Relaxed surfaces of TiPtSi (Pnma)

Miller indices refer to the conventional cell with roughly a = 6.4 Å, b = 3.8 Å, c = 7.3 Å. A slab's termination, or an adsorbate's site, needn't be the most stable one. Unless it was free, the lattice is the bulk crystal's, which may come from another functional.

A (210) slab with H added as an adsorbate (HPt16Si16Ti16), relaxed in RPBE with the first 24 atoms held:
49
Lattice="7.4372 0 0 0 10.0048 0 0 0 23.3896" pbc="T T F"
Si 0.896 0.29 6.071
Si 2.822 5.292 6.071
Ti 2.361 2.728 6.427
Ti 1.357 7.73 6.427
Pt 0.534 4.893 6.718
Pt 3.185 9.895 6.718
Pt 7.027 2.154 6.923
Pt 4.129 7.156 6.923
Si 4.673 1.756 7.157
Ti 5.037 4.389 7.235
Si 6.482 6.758 7.157
Ti 6.118 9.392 7.235
Si 0.895 3.291 8.606
Si 2.824 8.293 8.606
Ti 1.325 0.63 8.766
Ti 2.393 5.632 8.766
Pt 3.251 2.783 9.058
Pt 0.468 7.786 9.058
Pt 4.232 0.129 9.38
Pt 6.924 5.131 9.38
Ti 6.101 2.302 9.671
Ti 5.055 7.305 9.671
Si 4.61 4.656 9.854
Si 6.545 9.659 9.854
Si 2.823 1.232 11.027
Si 0.895 6.232 11.042
Ti 1.336 3.588 11.212
Ti 2.389 8.592 11.215
Pt 0.513 0.755 11.513
Pt 3.217 5.775 11.525
Pt 4.186 3.102 11.809
Pt 6.965 8.104 11.823
Ti 5.027 0.243 12.135
Ti 6.103 5.261 12.127
Si 6.539 2.598 12.277
Si 4.612 7.609 12.311
Ti 2.417 1.498 13.634
Si 2.769 4.135 13.697
Ti 1.313 6.528 13.667
Si 0.957 9.166 13.702
Pt 0.414 3.757 13.949
Pt 3.312 8.757 14.053
Pt 6.903 1.017 14.17
Pt 4.236 5.995 14.246
Ti 5.084 3.18 14.454
Ti 6.107 8.188 14.458
Si 4.624 0.636 14.832
Si 6.546 5.617 14.809
H 2.961 7.152 14.922

A (210) slab with H added as an adsorbate (HPt16Si16Ti16), relaxed in RPBE with the first 24 atoms held:
49
Lattice="7.4372 0 0 0 10.0048 0 0 0 23.3896" pbc="T T F"
Si 0.896 0.29 6.071
Si 2.822 5.292 6.071
Ti 2.361 2.728 6.427
Ti 1.357 7.73 6.427
Pt 0.534 4.893 6.718
Pt 3.185 9.895 6.718
Pt 7.027 2.154 6.923
Pt 4.129 7.156 6.923
Si 4.673 1.756 7.157
Ti 5.037 4.389 7.235
Si 6.482 6.758 7.157
Ti 6.118 9.392 7.235
Si 0.895 3.291 8.606
Si 2.824 8.293 8.606
Ti 1.325 0.63 8.766
Ti 2.393 5.632 8.766
Pt 3.251 2.783 9.058
Pt 0.468 7.786 9.058
Pt 4.232 0.129 9.38
Pt 6.924 5.131 9.38
Ti 6.101 2.302 9.671
Ti 5.055 7.305 9.671
Si 4.61 4.656 9.854
Si 6.545 9.659 9.854
Si 2.834 1.229 11.039
Si 0.893 6.228 11.034
Ti 1.333 3.582 11.216
Ti 2.4 8.579 11.214
Pt 0.522 0.762 11.504
Pt 3.202 5.757 11.513
Pt 4.184 3.106 11.827
Pt 7.006 8.104 11.867
Ti 5.058 0.257 12.115
Ti 6.105 5.252 12.121
Si 6.535 2.595 12.278
Si 4.63 7.595 12.279
Ti 2.42 1.522 13.667
Si 2.76 4.131 13.729
Ti 1.265 6.464 13.667
Si 0.978 9.19 13.674
Pt 3.31 8.747 13.943
Pt 0.404 3.713 13.967
Pt 6.913 0.986 14.18
Pt 4.217 6.011 14.18
Ti 5.063 3.135 14.457
Ti 6.067 8.125 14.471
Si 4.622 0.577 14.811
Si 6.48 5.535 14.82
H 0.507 7.899 14.772

A (210) slab with H added as an adsorbate (HPt16Si16Ti16), relaxed in RPBE with the first 24 atoms held:
49
Lattice="7.4372 0 0 0 10.0048 0 0 0 23.3896" pbc="T T F"
Si 0.896 0.29 6.071
Si 2.822 5.292 6.071
Ti 2.361 2.728 6.427
Ti 1.357 7.73 6.427
Pt 0.534 4.893 6.718
Pt 3.185 9.895 6.718
Pt 7.027 2.154 6.923
Pt 4.129 7.156 6.923
Si 4.673 1.756 7.157
Ti 5.037 4.389 7.235
Si 6.482 6.758 7.157
Ti 6.118 9.392 7.235
Si 0.895 3.291 8.606
Si 2.824 8.293 8.606
Ti 1.325 0.63 8.766
Ti 2.393 5.632 8.766
Pt 3.251 2.783 9.058
Pt 0.468 7.786 9.058
Pt 4.232 0.129 9.38
Pt 6.924 5.131 9.38
Ti 6.101 2.302 9.671
Ti 5.055 7.305 9.671
Si 4.61 4.656 9.854
Si 6.545 9.659 9.854
Si 2.837 1.227 11.041
Si 0.895 6.237 11.03
Ti 1.335 3.595 11.213
Ti 2.375 8.581 11.199
Pt 0.519 0.767 11.51
Pt 3.207 5.759 11.508
Pt 6.973 8.109 11.828
Pt 4.181 3.092 11.851
Ti 6.116 5.266 12.11
Ti 5.046 0.244 12.151
Si 6.542 2.603 12.282
Si 4.609 7.609 12.282
Ti 1.328 6.516 13.642
Ti 2.325 1.548 13.654
Si 2.76 4.159 13.741
Si 0.957 9.163 13.714
Pt 0.408 3.739 13.967
Pt 3.315 8.795 13.964
Pt 6.846 0.994 14.173
Pt 4.255 6.032 14.169
Ti 5.099 3.251 14.437
Ti 6.083 8.177 14.45
Si 6.551 5.627 14.814
Si 4.583 0.632 15.004
H 4.448 0.607 16.516

A (210) slab with N added as an adsorbate (NPt16Si16Ti16), relaxed in RPBE with the first 24 atoms held:
49
Lattice="7.4372 0 0 0 10.0048 0 0 0 23.3896" pbc="T T F"
Si 0.896 0.29 6.071
Si 2.822 5.292 6.071
Ti 2.361 2.728 6.427
Ti 1.357 7.73 6.427
Pt 0.534 4.893 6.718
Pt 3.185 9.895 6.718
Pt 7.027 2.154 6.923
Pt 4.129 7.156 6.923
Si 4.673 1.756 7.157
Ti 5.037 4.389 7.235
Si 6.482 6.758 7.157
Ti 6.118 9.392 7.235
Si 0.895 3.291 8.606
Si 2.824 8.293 8.606
Ti 1.325 0.63 8.766
Ti 2.393 5.632 8.766
Pt 3.251 2.783 9.058
Pt 0.468 7.786 9.058
Pt 4.232 0.129 9.38
Pt 6.924 5.131 9.38
Ti 6.101 2.302 9.671
Ti 5.055 7.305 9.671
Si 4.61 4.656 9.854
Si 6.545 9.659 9.854
Si 0.886 6.236 11.036
Si 2.822 1.216 11.067
Ti 1.308 3.568 11.187
Ti 2.384 8.594 11.216
Pt 0.515 0.763 11.514
Pt 3.198 5.755 11.502
Pt 6.983 8.113 11.831
Pt 4.175 3.068 11.851
Ti 5.056 0.222 12.094
Ti 6.105 5.256 12.125
Si 6.525 2.592 12.317
Si 4.63 7.589 12.266
Si 2.708 4.277 13.56
Ti 1.278 6.573 13.673
Si 0.965 9.2 13.731
Ti 2.401 1.627 13.831
Pt 0.4 3.773 13.971
Pt 3.3 8.703 13.95
Pt 6.861 1.013 14.176
Pt 4.255 6.025 14.188
Ti 4.953 3.195 14.521
Ti 6.117 8.129 14.451
Si 6.537 5.607 14.842
Si 4.692 0.392 14.903
N 3.747 1.854 15.225
